Relaxed structures from a DFT study of Si substituting for Ir at the Σ5 (310)[001] symmetric tilt grain boundary in CsCl-type IrAl

They can include metastable forms and reference structures, such as a clean host or a free molecule. Learned potentials proposed many of the starting structures, and made any amorphous part.

A slab (Al78Ir77Si), relaxed in r2SCAN with the first 24 atoms held:
156
Lattice="8.9808 0 0 0 9.4666 0 0 0 38.58" pbc="T T F"
Al 1.499 7.913 16.852
Al 4.492 7.913 16.852
Al 7.486 7.913 16.852
Al 1.499 1.309 17.515
Al 4.492 1.309 17.515
Al 7.486 1.309 17.515
Ir 0.002 5.98 17.542
Ir 2.995 5.98 17.542
Ir 5.989 5.98 17.542
Al 1.499 4.112 18.808
Al 4.492 4.112 18.808
Al 7.486 4.112 18.808
Ir 0.002 9.014 18.815
Ir 2.995 9.014 18.815
Ir 5.989 9.014 18.815
Al 1.499 1.297 20.113
Al 4.492 1.297 20.113
Al 7.486 1.297 20.113
Ir 0.002 5.979 20.097
Ir 2.995 5.979 20.097
Ir 5.989 5.979 20.097
Al 1.499 7.908 20.777
Al 4.492 7.908 20.777
Al 7.486 7.908 20.777
Al 1.501 5.065 6.491
Al 4.495 5.065 6.491
Al 7.488 5.065 6.491
Ir 0.005 3.24 7.345
Ir 2.999 3.24 7.345
Ir 5.993 3.24 7.345
Al 1.5 1.296 8.037
Al 4.494 1.296 8.037
Al 7.488 1.296 8.037
Ir 0.003 6.146 8.192
Ir 2.997 6.146 8.191
Ir 5.991 6.146 8.191
Al 1.5 4.26 9.11
Al 4.494 4.26 9.11
Al 7.488 4.26 9.11
Ir 0.002 8.995 9.115
Ir 2.995 8.995 9.115
Ir 5.989 8.995 9.115
Al 1.5 7.112 9.977
Al 4.493 7.112 9.977
Al 7.487 7.112 9.977
Ir 0.004 2.336 10.098
Ir 2.997 2.336 10.098
Ir 5.991 2.336 10.098
Al 1.5 0.413 10.931
Al 4.493 0.413 10.931
Al 7.487 0.413 10.931
Ir 0.003 5.186 11.028
Ir 2.997 5.186 11.028
Ir 5.991 5.186 11.028
Al 1.5 3.263 11.93
Al 4.493 3.263 11.929
Al 7.487 3.263 11.93
Ir 0.003 7.989 11.965
Ir 2.996 7.989 11.965
Ir 5.99 7.989 11.965
Ir 0.003 1.346 12.907
Ir 2.996 1.346 12.907
Ir 5.99 1.346 12.907
Al 1.5 6.107 12.904
Al 4.493 6.107 12.904
Al 7.487 6.107 12.905
Ir 0.003 4.19 13.835
Ir 2.996 4.19 13.834
Ir 5.99 4.19 13.834
Al 1.499 8.906 13.831
Al 4.493 8.906 13.831
Al 7.486 8.906 13.831
Al 1.499 2.299 14.801
Al 4.493 2.299 14.801
Al 7.486 2.299 14.801
Ir 0.002 7.035 14.796
Ir 2.996 7.035 14.795
Ir 5.989 7.035 14.796
Ir 0.002 0.339 15.743
Ir 2.996 0.339 15.743
Ir 5.989 0.339 15.743
Al 1.499 5.123 15.733
Al 4.493 5.124 15.733
Al 7.486 5.123 15.734
Ir 0.003 3.208 16.717
Ir 2.997 3.208 16.716
Ir 5.989 3.208 16.716
Ir 0.002 3.203 20.9
Ir 2.995 3.203 20.905
Ir 5.991 3.203 20.909
Ir 0.001 0.333 21.895
Ir 2.996 0.332 21.892
Ir 5.989 0.331 21.893
Al 1.501 5.122 21.894
Al 4.493 5.122 21.897
Al 7.483 5.122 21.896
Al 1.499 2.295 22.809
Al 4.494 2.296 22.812
Al 7.485 2.296 22.811
Ir 0.002 7.032 22.855
Ir 2.996 7.031 22.852
Ir 5.989 7.03 22.857
Ir 0.002 4.184 23.784
Ir 2.996 4.185 23.79
Ir 5.989 4.188 23.804
Al 1.497 8.894 23.806
Al 4.493 8.89 23.812
Al 7.487 8.892 23.81
Ir 5.991 1.349 24.717
Ir 0.002 1.354 24.723
Ir 2.995 1.351 24.709
Al 1.503 6.101 24.727
Al 4.485 6.1 24.738
Al 7.489 6.099 24.733
Al 1.498 3.265 25.682
Al 4.491 3.265 25.688
Al 7.49 3.263 25.68
Ir 0.005 7.986 25.704
Ir 2.987 7.984 25.7
Ir 5.997 7.978 25.706
Al 1.498 0.425 26.644
Al 4.491 0.424 26.637
Ir 2.987 5.147 26.613
Ir 0.013 5.175 26.621
Ir 5.988 5.162 26.629
Al 7.494 0.424 26.652
Ir 2.988 2.346 27.537
Ir 5.988 2.329 27.56
Ir 0.015 2.364 27.572
Al 4.476 7.044 27.612
Al 1.459 7.012 27.715
Al 7.552 7.015 27.698
Al 7.521 4.255 28.489
Ir 0.006 8.943 28.489
Ir 5.992 8.932 28.491
Ir 3.002 8.958 28.477
Al 4.488 4.26 28.583
Al 1.42 4.389 28.666
Al 4.461 1.407 29.446
Al 1.528 1.397 29.453
Al 7.482 1.401 29.473
Ir 6.045 6.142 29.501
Ir 3.035 6.18 29.45
Ir 2.964 3.33 30.365
Ir 8.932 3.326 30.439
Ir 6.008 3.358 30.428
Al 1.564 7.939 30.46
Al 7.452 7.993 30.512
Al 4.488 7.931 30.578
Si 7.551 5.136 30.979
Ir 0.032 0.359 31.223
Ir 3.01 0.42 31.24
Ir 5.945 0.444 31.225
Al 7.488 2.099 32.131
Al 1.524 2.205 32.098
Al 4.455 2.268 32.083

A slab (Al78Ir77Si), relaxed in r2SCAN with the first 24 atoms held:
156
Lattice="8.9808 0 0 0 9.4666 0 0 0 38.58" pbc="T T F"
Al 1.499 7.913 16.852
Al 4.492 7.913 16.852
Al 7.486 7.913 16.852
Al 1.499 1.309 17.515
Al 4.492 1.309 17.515
Al 7.486 1.309 17.515
Ir 0.002 5.98 17.542
Ir 2.995 5.98 17.542
Ir 5.989 5.98 17.542
Al 1.499 4.112 18.808
Al 4.492 4.112 18.808
Al 7.486 4.112 18.808
Ir 0.002 9.014 18.815
Ir 2.995 9.014 18.815
Ir 5.989 9.014 18.815
Al 1.499 1.297 20.113
Al 4.492 1.297 20.113
Al 7.486 1.297 20.113
Ir 0.002 5.979 20.097
Ir 2.995 5.979 20.097
Ir 5.989 5.979 20.097
Al 1.499 7.908 20.777
Al 4.492 7.908 20.777
Al 7.486 7.908 20.777
Si 1.501 2.511 5.58
Al 4.531 5.101 6.479
Al 7.452 5.101 6.479
Al 1.501 5.229 6.507
Ir 0.013 3.23 7.212
Ir 2.991 3.23 7.212
Ir 5.993 3.247 7.324
Al 4.504 1.29 8.018
Al 7.478 1.29 8.019
Al 1.501 1.283 8.131
Ir 3.022 6.116 8.194
Ir 8.961 6.118 8.193
Ir 5.991 6.162 8.195
Al 1.501 4.254 9.084
Al 4.529 4.271 9.123
Al 7.454 4.272 9.123
Ir 3.008 9.001 9.118
Ir 5.99 9.002 9.117
Ir 8.974 9.001 9.117
Ir 3.005 2.363 10.047
Ir 8.977 2.363 10.048
Al 1.501 7.117 9.964
Al 4.497 7.121 9.991
Al 7.485 7.122 9.99
Ir 5.991 2.341 10.089
Al 1.5 0.415 10.93
Al 4.493 0.42 10.932
Al 7.488 0.419 10.932
Ir 0.006 5.191 11.019
Ir 2.995 5.191 11.02
Ir 5.991 5.198 11.039
Al 1.5 3.266 11.913
Al 4.494 3.268 11.927
Al 7.487 3.268 11.927
Ir 0.005 7.989 11.964
Ir 2.994 7.99 11.963
Ir 5.99 7.995 11.969
Ir 0.004 1.354 12.888
Ir 2.995 1.355 12.888
Ir 5.99 1.351 12.903
Al 1.5 6.109 12.905
Al 4.488 6.111 12.91
Al 7.492 6.111 12.91
Ir 0.004 4.19 13.825
Ir 2.995 4.19 13.826
Ir 5.99 4.192 13.833
Al 1.499 8.91 13.829
Al 4.49 8.91 13.83
Al 7.49 8.91 13.83
Al 1.499 2.3 14.797
Al 4.493 2.301 14.799
Al 7.487 2.301 14.799
Ir 0.003 7.037 14.797
Ir 2.995 7.037 14.796
Ir 5.99 7.038 14.796
Ir 0.002 0.341 15.738
Ir 2.995 0.341 15.738
Ir 5.989 0.34 15.741
Al 1.499 5.124 15.732
Al 4.491 5.124 15.733
Al 7.488 5.123 15.733
Ir 0.003 3.207 16.713
Ir 2.996 3.207 16.713
Ir 5.989 3.208 16.716
Ir 0.002 3.204 20.904
Ir 2.995 3.204 20.904
Ir 5.99 3.204 20.903
Ir 0.002 0.334 21.894
Ir 2.995 0.334 21.891
Ir 5.989 0.333 21.889
Al 1.5 5.121 21.898
Al 4.492 5.121 21.899
Al 7.485 5.121 21.898
Al 1.498 2.3 22.812
Al 4.492 2.3 22.811
Al 7.487 2.3 22.812
Ir 0.002 7.03 22.847
Ir 2.995 7.031 22.854
Ir 5.989 7.031 22.854
Ir 0.002 4.188 23.797
Ir 2.995 4.185 23.794
Ir 5.99 4.185 23.793
Al 1.5 8.894 23.806
Al 4.492 8.894 23.806
Al 7.485 8.893 23.806
Ir 0.002 1.35 24.719
Ir 2.994 1.352 24.708
Ir 5.991 1.351 24.707
Al 1.499 6.1 24.736
Al 4.493 6.099 24.74
Al 7.486 6.1 24.736
Al 1.494 3.265 25.693
Al 4.493 3.264 25.692
Al 7.492 3.265 25.693
Ir 0.002 7.981 25.695
Ir 2.995 7.988 25.702
Ir 5.99 7.988 25.702
Al 4.493 0.439 26.64
Al 7.488 0.43 26.65
Ir 0.002 5.157 26.628
Ir 2.991 5.154 26.609
Ir 5.995 5.154 26.61
Al 1.498 0.43 26.65
Ir 2.985 2.347 27.539
Ir 6.001 2.347 27.538
Ir 0.003 2.35 27.562
Al 1.502 7.049 27.651
Al 4.493 7.043 27.654
Al 7.484 7.049 27.651
Ir 0.002 9.005 28.524
Ir 3.003 8.978 28.489
Ir 5.984 8.978 28.489
Al 1.463 4.304 28.632
Al 4.493 4.286 28.587
Al 7.523 4.304 28.631
Al 4.493 1.446 29.44
Al 1.477 1.373 29.507
Al 7.51 1.374 29.507
Ir 2.996 6.16 29.462
Ir 5.989 6.161 29.464
Ir 0.003 6.264 29.503
Ir 0.003 3.212 30.433
Ir 2.99 3.302 30.355
Ir 5.996 3.302 30.354
Al 1.559 8.006 30.494
Al 7.428 8.007 30.494
Al 4.492 7.883 30.569
Ir 3.04 0.421 31.229
Ir 5.947 0.422 31.228
Al 1.522 2.148 32.054
Al 7.465 2.148 32.054
Al 4.494 2.292 32.099

A slab (Al78Ir77Si), relaxed in r2SCAN with the first 24 atoms held:
156
Lattice="8.9808 0 0 0 9.4666 0 0 0 38.58" pbc="T T F"
Al 1.499 7.913 16.852
Al 4.492 7.913 16.852
Al 7.486 7.913 16.852
Al 1.499 1.309 17.515
Al 4.492 1.309 17.515
Al 7.486 1.309 17.515
Ir 0.002 5.98 17.542
Ir 2.995 5.98 17.542
Ir 5.989 5.98 17.542
Al 1.499 4.112 18.808
Al 4.492 4.112 18.808
Al 7.486 4.112 18.808
Ir 0.002 9.014 18.815
Ir 2.995 9.014 18.815
Ir 5.989 9.014 18.815
Al 1.499 1.297 20.113
Al 4.492 1.297 20.113
Al 7.486 1.297 20.113
Ir 0.002 5.979 20.097
Ir 2.995 5.979 20.097
Ir 5.989 5.979 20.097
Al 1.499 7.908 20.777
Al 4.492 7.908 20.777
Al 7.486 7.908 20.777
Al 1.501 5.065 6.49
Al 4.495 5.065 6.49
Al 7.488 5.065 6.49
Ir 0.005 3.241 7.345
Ir 2.999 3.241 7.345
Ir 5.993 3.241 7.345
Al 1.501 1.297 8.037
Al 4.494 1.297 8.037
Al 7.488 1.297 8.037
Ir 0.004 6.147 8.191
Ir 2.997 6.147 8.191
Ir 5.991 6.147 8.191
Al 1.5 4.261 9.109
Al 4.494 4.261 9.109
Al 7.488 4.261 9.109
Ir 0.002 8.995 9.115
Ir 2.995 8.995 9.115
Ir 5.989 8.995 9.115
Al 1.5 7.113 9.977
Al 4.493 7.113 9.977
Al 7.487 7.113 9.977
Ir 0.004 2.336 10.098
Ir 2.997 2.336 10.098
Ir 5.991 2.336 10.098
Al 1.5 0.414 10.931
Al 4.493 0.414 10.931
Al 7.487 0.414 10.931
Ir 0.003 5.186 11.028
Ir 2.997 5.186 11.027
Ir 5.991 5.186 11.028
Al 1.5 3.263 11.929
Al 4.493 3.263 11.929
Al 7.487 3.263 11.929
Ir 0.003 7.99 11.965
Ir 2.996 7.99 11.965
Ir 5.99 7.99 11.965
Ir 0.002 1.346 12.907
Ir 2.996 1.346 12.907
Ir 5.99 1.346 12.907
Al 1.5 6.107 12.904
Al 4.493 6.107 12.904
Al 7.487 6.107 12.904
Ir 0.003 4.19 13.834
Ir 2.996 4.191 13.834
Ir 5.99 4.19 13.834
Al 1.499 8.906 13.83
Al 4.493 8.906 13.83
Al 7.487 8.906 13.831
Al 1.499 2.299 14.801
Al 4.493 2.299 14.8
Al 7.487 2.299 14.801
Ir 0.002 7.035 14.795
Ir 2.996 7.035 14.795
Ir 5.989 7.035 14.796
Ir 0.002 0.338 15.743
Ir 2.996 0.339 15.743
Ir 5.989 0.338 15.743
Al 1.499 5.123 15.734
Al 4.492 5.124 15.734
Al 7.486 5.123 15.734
Ir 0.003 3.207 16.717
Ir 2.997 3.208 16.715
Ir 5.989 3.208 16.716
Ir 0.001 3.204 20.91
Ir 2.995 3.203 20.905
Ir 5.992 3.203 20.907
Ir 0.001 0.328 21.884
Ir 2.996 0.332 21.89
Ir 5.989 0.334 21.895
Al 1.499 5.122 21.897
Al 4.492 5.122 21.896
Al 7.485 5.123 21.898
Al 1.498 2.297 22.809
Al 4.494 2.298 22.812
Al 7.486 2.297 22.812
Ir 0.001 7.029 22.86
Ir 2.995 7.03 22.855
Ir 5.989 7.029 22.86
Ir 0.001 4.192 23.808
Ir 2.995 4.185 23.792
Ir 5.991 4.188 23.801
Al 1.497 8.894 23.799
Al 4.493 8.895 23.802
Al 7.486 8.893 23.805
Ir 0.002 1.345 24.702
Ir 2.996 1.351 24.709
Ir 5.99 1.353 24.724
Al 1.502 6.1 24.736
Al 4.486 6.096 24.741
Al 7.488 6.099 24.744
Al 1.499 3.264 25.682
Al 4.491 3.267 25.686
Al 7.489 3.26 25.685
Ir 0.004 7.986 25.711
Ir 2.994 7.989 25.695
Ir 5.987 7.986 25.704
Al 1.501 0.428 26.64
Al 4.485 0.431 26.642
Al 7.493 0.427 26.649
Ir 2.985 5.148 26.618
Ir 5.989 5.163 26.633
Ir 0.014 5.173 26.652
Ir 2.994 2.355 27.54
Ir 0.014 2.348 27.556
Ir 5.983 2.343 27.569
Al 1.527 7.043 27.65
Al 4.461 7.048 27.644
Al 7.482 7.056 27.65
Al 7.538 4.213 28.526
Ir 0.015 8.97 28.51
Ir 2.992 8.971 28.491
Ir 5.985 8.962 28.495
Al 4.49 4.294 28.577
Al 1.412 4.251 28.725
Al 4.469 1.405 29.448
Al 1.493 1.46 29.466
Al 7.521 1.45 29.464
Ir 2.993 6.15 29.493
Ir 6.002 6.168 29.526
Ir 8.937 6.189 29.554
Ir 3.03 3.299 30.374
Ir 6.047 3.376 30.416
Al 1.548 7.963 30.53
Al 7.437 8.06 30.529
Al 4.501 7.95 30.581
Si 7.55 5.038 31.028
Ir 3.001 0.424 31.232
Ir 5.978 0.511 31.232
Ir 0.023 0.492 31.26
Al 1.542 2.288 32.046
Al 4.45 2.248 32.133
Al 7.539 2.266 32.073
